Relaxed structures from a DFT study of SiHF2 adsorbed on Si-terminated NbSi2(10-12)

They can include metastable forms and reference structures, such as a clean host or a free molecule. Learned potentials proposed many of the starting structures, and made any amorphous part.

A slab (F2HNb27Si61), relaxed in rev-vdW-DF2 with the first 45 atoms held:
91
Lattice="14.3393 0 0 -4.658 10.7008 0 0 0 22.5" pbc="T T F"
Si 10.837 1.617 6
Si 6.56 2.243 6.037
Si -0.275 5.184 6
Si 9.787 5.81 6.037
Si 2.952 8.751 6
Si -1.325 9.377 6.037
Si 13.782 0.504 6.487
Si 2.67 4.071 6.487
Si 5.897 7.638 6.487
Nb 8.364 0.541 6.881
Si 4.105 1.081 6.863
Nb 11.592 4.108 6.881
Si 7.332 4.648 6.863
Nb 0.479 7.674 6.881
Si 10.559 8.215 6.863
Nb 0.284 2.986 7.313
Nb 3.511 6.553 7.313
Nb 6.738 10.12 7.313
Nb 1.702 0.082 7.744
Nb 4.929 3.648 7.744
Nb 8.156 7.215 7.744
Si 9.119 3.031 7.763
Si -1.993 6.598 7.763
Si 1.234 10.165 7.763
Si 12.238 1.901 8.138
Si 1.126 5.468 8.138
Si 4.353 9.035 8.138
Si 6.803 2.023 8.588
Si 2.526 2.649 8.626
Si 10.03 5.59 8.588
Si 5.753 6.216 8.626
Si -1.082 9.157 8.588
Si 8.981 9.783 8.626
Si 9.748 0.911 9.076
Si -1.364 4.478 9.076
Si 1.863 8.045 9.076
Nb 4.331 0.947 9.47
Si 0.071 1.487 9.451
Nb 7.558 4.514 9.47
Si 3.298 5.054 9.451
Nb 10.785 8.081 9.47
Si 6.525 8.621 9.451
Nb 10.589 3.393 9.901
Nb -0.523 6.96 9.901
Nb 2.704 10.526 9.901
Nb 12.008 0.49 10.307
Si 5.101 3.432 10.346
Nb 0.888 4.066 10.306
Si 8.312 6.99 10.325
Nb 4.122 7.624 10.311
Si -2.806 10.551 10.322
Si 8.205 2.312 10.731
Si 11.443 5.874 10.705
Si 0.332 9.438 10.714
Si 2.704 2.411 11.178
Si 12.842 3.066 11.171
Si 5.943 5.969 11.249
Si 1.717 6.637 11.187
Si 4.963 10.178 11.154
Si 9.181 9.559 11.257
Si 5.693 1.338 11.695
Si 8.922 4.882 11.72
Si -2.184 8.456 11.714
Nb 0.307 1.377 12.036
Nb 3.515 4.952 12.031
Nb 6.763 8.511 12.04
Si 10.485 1.867 12.171
Si -0.649 5.463 12.21
Si 2.604 9.003 12.215
Nb 3.343 0.21 12.411
Nb 9.809 7.329 12.415
Nb 6.578 3.749 12.537
Si 12.277 0.239 12.946
Nb 7.945 0.894 12.89
Si 1.163 3.777 12.943
Nb 11.209 4.453 12.852
Nb 0.073 7.999 12.867
Si 4.396 7.339 12.957
Si 4.028 2.662 13.171
Si 7.415 6.241 13.189
Si -3.689 9.768 13.213
Si 1.018 10.36 13.523
Si 12.843 2.623 13.573
Si 9.053 3.253 13.579
Si 1.657 6.132 13.585
Si -2.194 6.86 13.606
Si 4.94 9.749 13.559
H 6.332 3.657 14.463
Si 6.797 2.145 14.887
F 5.425 1.756 15.675
F 7.721 2.535 16.16

A slab (F2HNb27Si61), relaxed in rev-vdW-DF2 with the first 45 atoms held:
91
Lattice="14.3393 0 0 -4.658 10.7008 0 0 0 22.5" pbc="T T F"
Si 10.837 1.617 6
Si 6.56 2.243 6.037
Si -0.275 5.184 6
Si 9.787 5.81 6.037
Si 2.952 8.751 6
Si -1.325 9.377 6.037
Si 13.782 0.504 6.487
Si 2.67 4.071 6.487
Si 5.897 7.638 6.487
Nb 8.364 0.541 6.881
Si 4.105 1.081 6.863
Nb 11.592 4.108 6.881
Si 7.332 4.648 6.863
Nb 0.479 7.674 6.881
Si 10.559 8.215 6.863
Nb 0.284 2.986 7.313
Nb 3.511 6.553 7.313
Nb 6.738 10.12 7.313
Nb 1.702 0.082 7.744
Nb 4.929 3.648 7.744
Nb 8.156 7.215 7.744
Si 9.119 3.031 7.763
Si -1.993 6.598 7.763
Si 1.234 10.165 7.763
Si 12.238 1.901 8.138
Si 1.126 5.468 8.138
Si 4.353 9.035 8.138
Si 6.803 2.023 8.588
Si 2.526 2.649 8.626
Si 10.03 5.59 8.588
Si 5.753 6.216 8.626
Si -1.082 9.157 8.588
Si 8.981 9.783 8.626
Si 9.748 0.911 9.076
Si -1.364 4.478 9.076
Si 1.863 8.045 9.076
Nb 4.331 0.947 9.47
Si 0.071 1.487 9.451
Nb 7.558 4.514 9.47
Si 3.298 5.054 9.451
Nb 10.785 8.081 9.47
Si 6.525 8.621 9.451
Nb 10.589 3.393 9.901
Nb -0.523 6.96 9.901
Nb 2.704 10.526 9.901
Nb 12.004 0.495 10.313
Si 5.086 3.434 10.318
Nb 0.896 4.065 10.314
Si 8.305 6.988 10.313
Nb 4.116 7.628 10.308
Si -2.796 10.559 10.32
Si 8.218 2.306 10.708
Si 11.446 5.852 10.702
Si 0.337 9.441 10.73
Si 12.837 3.068 11.185
Si 1.72 6.641 11.166
Si 9.176 9.57 11.235
Si 4.952 10.198 11.177
Si 2.722 2.441 11.258
Si 5.952 6.002 11.257
Si 5.72 1.345 11.678
Si 8.932 4.895 11.71
Si -2.143 8.452 11.733
Nb 0.313 1.388 12.033
Nb 3.536 4.948 12.03
Nb 6.769 8.516 12.035
Si 10.454 1.883 12.206
Si -0.671 5.486 12.221
Si 2.573 9.044 12.212
Nb 3.353 0.221 12.404
Nb 6.583 3.777 12.402
Nb 9.789 7.352 12.392
Nb 11.183 4.42 12.848
Nb 7.964 0.88 12.862
Si 4.383 7.371 12.937
Nb 0.128 8.042 12.931
Si 12.275 0.202 12.957
Si 1.124 3.78 12.961
Si 4.215 2.643 13.196
Si 7.441 6.211 13.201
Si -3.707 9.8 13.187
Si 1.713 6.112 13.533
Si 12.761 2.539 13.576
Si 8.908 3.286 13.593
Si -2.326 6.774 13.61
Si 4.932 9.739 13.576
Si 1.033 10.521 13.594
H 0.253 8.402 14.87
Si -1.085 7.684 15.349
F -1.777 8.837 16.217
F -0.544 6.601 16.397

A slab (F2HNb27Si61), relaxed in rev-vdW-DF2 with the first 45 atoms held:
91
Lattice="14.3393 0 0 -4.658 10.7008 0 0 0 22.5" pbc="T T F"
Si 10.837 1.617 6
Si 6.56 2.243 6.037
Si -0.275 5.184 6
Si 9.787 5.81 6.037
Si 2.952 8.751 6
Si -1.325 9.377 6.037
Si 13.782 0.504 6.487
Si 2.67 4.071 6.487
Si 5.897 7.638 6.487
Nb 8.364 0.541 6.881
Si 4.105 1.081 6.863
Nb 11.592 4.108 6.881
Si 7.332 4.648 6.863
Nb 0.479 7.674 6.881
Si 10.559 8.215 6.863
Nb 0.284 2.986 7.313
Nb 3.511 6.553 7.313
Nb 6.738 10.12 7.313
Nb 1.702 0.082 7.744
Nb 4.929 3.648 7.744
Nb 8.156 7.215 7.744
Si 9.119 3.031 7.763
Si -1.993 6.598 7.763
Si 1.234 10.165 7.763
Si 12.238 1.901 8.138
Si 1.126 5.468 8.138
Si 4.353 9.035 8.138
Si 6.803 2.023 8.588
Si 2.526 2.649 8.626
Si 10.03 5.59 8.588
Si 5.753 6.216 8.626
Si -1.082 9.157 8.588
Si 8.981 9.783 8.626
Si 9.748 0.911 9.076
Si -1.364 4.478 9.076
Si 1.863 8.045 9.076
Nb 4.331 0.947 9.47
Si 0.071 1.487 9.451
Nb 7.558 4.514 9.47
Si 3.298 5.054 9.451
Nb 10.785 8.081 9.47
Si 6.525 8.621 9.451
Nb 10.589 3.393 9.901
Nb -0.523 6.96 9.901
Nb 2.704 10.526 9.901
Nb 12.013 0.485 10.307
Si 5.083 3.425 10.321
Nb 0.893 4.057 10.305
Si 8.319 6.997 10.341
Nb 4.117 7.63 10.307
Si -2.789 10.573 10.318
Si 8.221 2.302 10.71
Si 11.442 5.875 10.722
Si 0.334 9.436 10.709
Si 12.827 3.072 11.179
Si 5.943 5.983 11.206
Si 1.724 6.635 11.174
Si 4.944 10.207 11.185
Si 2.726 2.431 11.253
Si 9.187 9.546 11.309
Si 5.715 1.33 11.707
Si 8.93 4.892 11.717
Si -2.216 8.457 11.764
Nb 0.296 1.406 12.024
Nb 3.537 4.951 12.034
Nb 6.744 8.516 12.031
Si 10.454 1.894 12.203
Si -0.624 5.445 12.183
Si 2.582 9.03 12.211
Nb 3.379 0.205 12.397
Nb 6.583 3.768 12.407
Nb 9.793 7.306 12.496
Si 12.243 0.228 12.942
Nb 7.967 0.887 12.867
Si 1.169 3.792 12.949
Nb 11.195 4.437 12.869
Si 4.384 7.36 12.947
Nb 0.077 8.018 12.859
Si 4.197 2.635 13.206
Si 7.323 6.195 13.192
Si -3.639 9.922 13.243
Si 12.809 2.598 13.579
Si 8.924 3.284 13.602
Si 1.71 6.177 13.571
Si -2.119 6.776 13.591
Si 4.908 9.723 13.584
Si 1.04 10.421 13.59
H 9.374 7.172 14.437
Si 9.852 8.603 14.948
F 8.534 9.135 15.695
F -3.479 8.233 16.139

A slab (F2HNb27Si61), relaxed in rev-vdW-DF2 with the first 45 atoms held:
91
Lattice="14.3393 0 0 -4.658 10.7008 0 0 0 22.5" pbc="T T F"
Si 10.837 1.617 6
Si 6.56 2.243 6.037
Si -0.275 5.184 6
Si 9.787 5.81 6.037
Si 2.952 8.751 6
Si -1.325 9.377 6.037
Si 13.782 0.504 6.487
Si 2.67 4.071 6.487
Si 5.897 7.638 6.487
Nb 8.364 0.541 6.881
Si 4.105 1.081 6.863
Nb 11.592 4.108 6.881
Si 7.332 4.648 6.863
Nb 0.479 7.674 6.881
Si 10.559 8.215 6.863
Nb 0.284 2.986 7.313
Nb 3.511 6.553 7.313
Nb 6.738 10.12 7.313
Nb 1.702 0.082 7.744
Nb 4.929 3.648 7.744
Nb 8.156 7.215 7.744
Si 9.119 3.031 7.763
Si -1.993 6.598 7.763
Si 1.234 10.165 7.763
Si 12.238 1.901 8.138
Si 1.126 5.468 8.138
Si 4.353 9.035 8.138
Si 6.803 2.023 8.588
Si 2.526 2.649 8.626
Si 10.03 5.59 8.588
Si 5.753 6.216 8.626
Si -1.082 9.157 8.588
Si 8.981 9.783 8.626
Si 9.748 0.911 9.076
Si -1.364 4.478 9.076
Si 1.863 8.045 9.076
Nb 4.331 0.947 9.47
Si 0.071 1.487 9.451
Nb 7.558 4.514 9.47
Si 3.298 5.054 9.451
Nb 10.785 8.081 9.47
Si 6.525 8.621 9.451
Nb 10.589 3.393 9.901
Nb -0.523 6.96 9.901
Nb 2.704 10.526 9.901
Nb 12.005 0.492 10.311
Si 5.09 3.427 10.337
Nb 0.893 4.066 10.308
Si 8.312 6.997 10.32
Nb 4.12 7.627 10.309
Si -2.804 10.558 10.323
Si 11.441 5.878 10.703
Si 0.331 9.439 10.713
Si 8.213 2.301 10.753
Si 2.715 2.429 11.22
Si 12.84 3.066 11.172
Si 1.719 6.635 11.182
Si 4.953 10.196 11.167
Si 5.956 5.993 11.253
Si 9.183 9.565 11.252
Si 5.72 1.324 11.679
Si 8.927 4.906 11.691
Si -2.186 8.464 11.713
Nb 0.308 1.381 12.04
Nb 3.527 4.952 12.027
Nb 6.767 8.511 12.043
Si 10.483 1.883 12.204
Si -0.65 5.463 12.209
Si 2.605 9 12.205
Nb 3.354 0.218 12.413
Nb 9.805 7.338 12.411
Nb 6.564 3.754 12.511
Si 12.28 0.239 12.948
Si 1.155 3.785 12.946
Nb 11.205 4.462 12.851
Nb 0.072 7.999 12.86
Nb 7.969 0.89 12.958
Si 4.403 7.33 12.952
Si 4.176 2.66 13.184
Si 7.414 6.208 13.223
Si -3.698 9.771 13.215
Si 0.997 10.343 13.512
Si 12.83 2.627 13.575
Si 9.012 3.345 13.571
Si 1.671 6.141 13.58
Si -2.2 6.865 13.602
Si 4.984 9.742 13.553
H 7.787 1.234 14.846
Si 6.697 2.47 14.852
F 5.522 1.754 15.723
F 7.404 3.312 16.047

A slab (F2HNb27Si61), relaxed in rev-vdW-DF2 with the first 45 atoms held:
91
Lattice="14.3393 0 0 -4.658 10.7008 0 0 0 22.5" pbc="T T F"
Si 10.837 1.617 6
Si 6.56 2.243 6.037
Si -0.275 5.184 6
Si 9.787 5.81 6.037
Si 2.952 8.751 6
Si -1.325 9.377 6.037
Si 13.782 0.504 6.487
Si 2.67 4.071 6.487
Si 5.897 7.638 6.487
Nb 8.364 0.541 6.881
Si 4.105 1.081 6.863
Nb 11.592 4.108 6.881
Si 7.332 4.648 6.863
Nb 0.479 7.674 6.881
Si 10.559 8.215 6.863
Nb 0.284 2.986 7.313
Nb 3.511 6.553 7.313
Nb 6.738 10.12 7.313
Nb 1.702 0.082 7.744
Nb 4.929 3.648 7.744
Nb 8.156 7.215 7.744
Si 9.119 3.031 7.763
Si -1.993 6.598 7.763
Si 1.234 10.165 7.763
Si 12.238 1.901 8.138
Si 1.126 5.468 8.138
Si 4.353 9.035 8.138
Si 6.803 2.023 8.588
Si 2.526 2.649 8.626
Si 10.03 5.59 8.588
Si 5.753 6.216 8.626
Si -1.082 9.157 8.588
Si 8.981 9.783 8.626
Si 9.748 0.911 9.076
Si -1.364 4.478 9.076
Si 1.863 8.045 9.076
Nb 4.331 0.947 9.47
Si 0.071 1.487 9.451
Nb 7.558 4.514 9.47
Si 3.298 5.054 9.451
Nb 10.785 8.081 9.47
Si 6.525 8.621 9.451
Nb 10.589 3.393 9.901
Nb -0.523 6.96 9.901
Nb 2.704 10.526 9.901
Nb 12.005 0.493 10.309
Nb 0.882 4.06 10.302
Si 8.314 6.989 10.326
Nb 4.122 7.629 10.305
Si -2.807 10.552 10.318
Si 5.091 3.432 10.35
Si 8.217 2.3 10.72
Si 11.455 5.867 10.708
Si 0.337 9.434 10.708
Si 2.701 2.411 11.192
Si 12.833 3.063 11.181
Si 5.958 5.989 11.212
Si 1.73 6.626 11.188
Si 4.94 10.202 11.182
Si 9.176 9.558 11.255
Si 5.722 1.319 11.711
Si 8.956 4.847 11.695
Si -2.166 8.449 11.701
Nb 0.303 1.373 12.034
Nb 6.751 8.525 12.033
Nb 3.555 4.944 12.114
Si 10.467 1.888 12.214
Si -0.647 5.464 12.207
Si 2.56 9.043 12.217
Nb 3.35 0.182 12.402
Nb 9.835 7.331 12.403
Nb 6.559 3.794 12.505
Si 12.269 0.23 12.948
Nb 7.965 0.886 12.873
Si 1.143 3.777 12.935
Nb 11.197 4.447 12.866
Si 4.336 7.463 12.903
Nb 0.085 8.011 12.865
Si 7.519 6.269 13.101
Si 4.082 2.541 13.159
Si -3.679 9.76 13.2
Si 12.806 2.596 13.577
Si 8.948 3.281 13.612
Si 1.666 6.139 13.601
Si -2.182 6.852 13.602
Si 4.96 9.783 13.597
Si 1.034 10.413 13.613
H 6.189 3.853 14.406
Si 4.882 4.841 14.41
F 5.486 6.095 15.266
F 4.097 4.109 15.634
